Relaxed crystal structures

As4Se2S3 (C2/c), relaxed in r2SCAN+D4:
{"group": "C2/c", "cell": {"a": 10.021, "b": 11.205, "c": 8.792, "beta": 109.02}, "sites": [["As", "8f", 0.1027, 0.0686, 0.1496], ["As", "8f", 0.1057, 0.4438, 0.4824], ["Se", "8f", 0.1787, 0.3733, 0.9018], ["S", "4e", 0, 0.3403, 0.25], ["S", "8f", 0.078, 0.126, 0.5732]]}

MoSeS (P-3m1), relaxed in r2SCAN+D4:
{"group": "P-3m1", "cell": {"a": 3.243, "c": 12.949}, "sites": [["Mo", "2c", 0, 0, 0.2373], ["Se", "2d", "1/3", "2/3", 0.3677], ["S", "2d", "1/3", "2/3", 0.1201]]}

ZrSeS (P3m1), relaxed in r2SCAN+D4:
{"group": "P3m1", "cell": {"a": 3.738, "c": 6.108}, "sites": [["Zr", "1a", 0, 0, 0], ["Se", "1b", "1/3", "2/3", 0.2646], ["S", "1c", "2/3", "1/3", 0.7735]]}

Zr2Se3S3 (Pm), relaxed in r2SCAN+D4:
{"group": "Pm", "cell": {"a": 5.356, "b": 3.711, "c": 9.409, "beta": 97.84}, "sites": [["Zr", "1a", 0, 0, 0], ["Zr", "1b", 0.4259, 0.5, 0.6805], ["Se", "1a", 0.1762, 0, 0.498], ["Se", "1a", 0.4752, 0, 0.8968], ["Se", "1b", 0.9499, 0.5, 0.7843], ["S", "1a", 0.5943, 0, 0.5235], ["S", "1b", 0.2346, 0.5, 0.1622], ["S", "1b", 0.8484, 0.5, 0.1654]]}

Ga2SeS (P-3m1), relaxed in r2SCAN+D4:
{"group": "P-3m1", "cell": {"a": 3.669, "c": 15.869}, "sites": [["Ga", "2d", "1/3", "2/3", 0.1655], ["Ga", "2d", "1/3", "2/3", 0.3189], ["Se", "2d", "1/3", "2/3", 0.6059], ["S", "2d", "1/3", "2/3", 0.8991]]}

Zn2SeS (P-4m2), relaxed in r2SCAN+D4:
{"group": "P-4m2", "cell": {"a": 3.894, "c": 5.505}, "sites": [["Zn", "2g", 0, 0.5, 0.263], ["Se", "1a", 0, 0, 0], ["S", "1c", 0.5, 0.5, 0.5]]}

Cd2SeS (P3m1), relaxed in r2SCAN+D4:
{"group": "P3m1", "cell": {"a": 4.232, "c": 6.905}, "sites": [["Cd", "1a", 0, 0, 0], ["Cd", "1b", "1/3", "2/3", 0.4786], ["Se", "1a", 0, 0, 0.616], ["S", "1b", "1/3", "2/3", 0.1111]]}

Bi4Se3S3 (Pmc21), relaxed in r2SCAN+D4:
{"group": "Pmc2_1", "cell": {"a": 4.064, "b": 11.335, "c": 11.644}, "sites": [["Bi", "2a", 0, 0.0879, 0], ["Bi", "2a", 0, 0.2913, 0.3263], ["Bi", "2b", 0.5, 0.2111, 0.6471], ["Bi", "2b", 0.5, 0.4213, 0.9663], ["Se", "2a", 0, 0.0475, 0.707], ["Se", "2a", 0, 0.3848, 0.5412], ["Se", "2b", 0.5, 0.1178, 0.432], ["S", "2a", 0, 0.307, 0.8634], ["S", "2b", 0.5, 0.1994, 0.1041], ["S", "2b", 0.5, 0.445, 0.273]]}

Mo2SeS3 (P3m1), relaxed in r2SCAN+D4:
{"group": "P3m1", "cell": {"a": 3.206, "c": 12.65}, "sites": [["Mo", "1a", 0, 0, 0], ["Mo", "1b", "1/3", "2/3", 0.4897], ["Se", "1a", 0, 0, 0.6243], ["S", "1a", 0, 0, 0.3688], ["S", "1b", "1/3", "2/3", 0.1221], ["S", "1b", "1/3", "2/3", 0.8781]]}

Ge2SeS (Pmc21), relaxed in r2SCAN+D4:
{"group": "Pmc2_1", "cell": {"a": 3.695, "b": 4.534, "c": 10.801}, "sites": [["Ge", "2a", 0, 0.1079, 0], ["Ge", "2b", 0.5, 0.3573, 0.2507], ["Se", "2a", 0, 0.2634, 0.7703], ["S", "2b", 0.5, 0.2375, 0.4687]]}
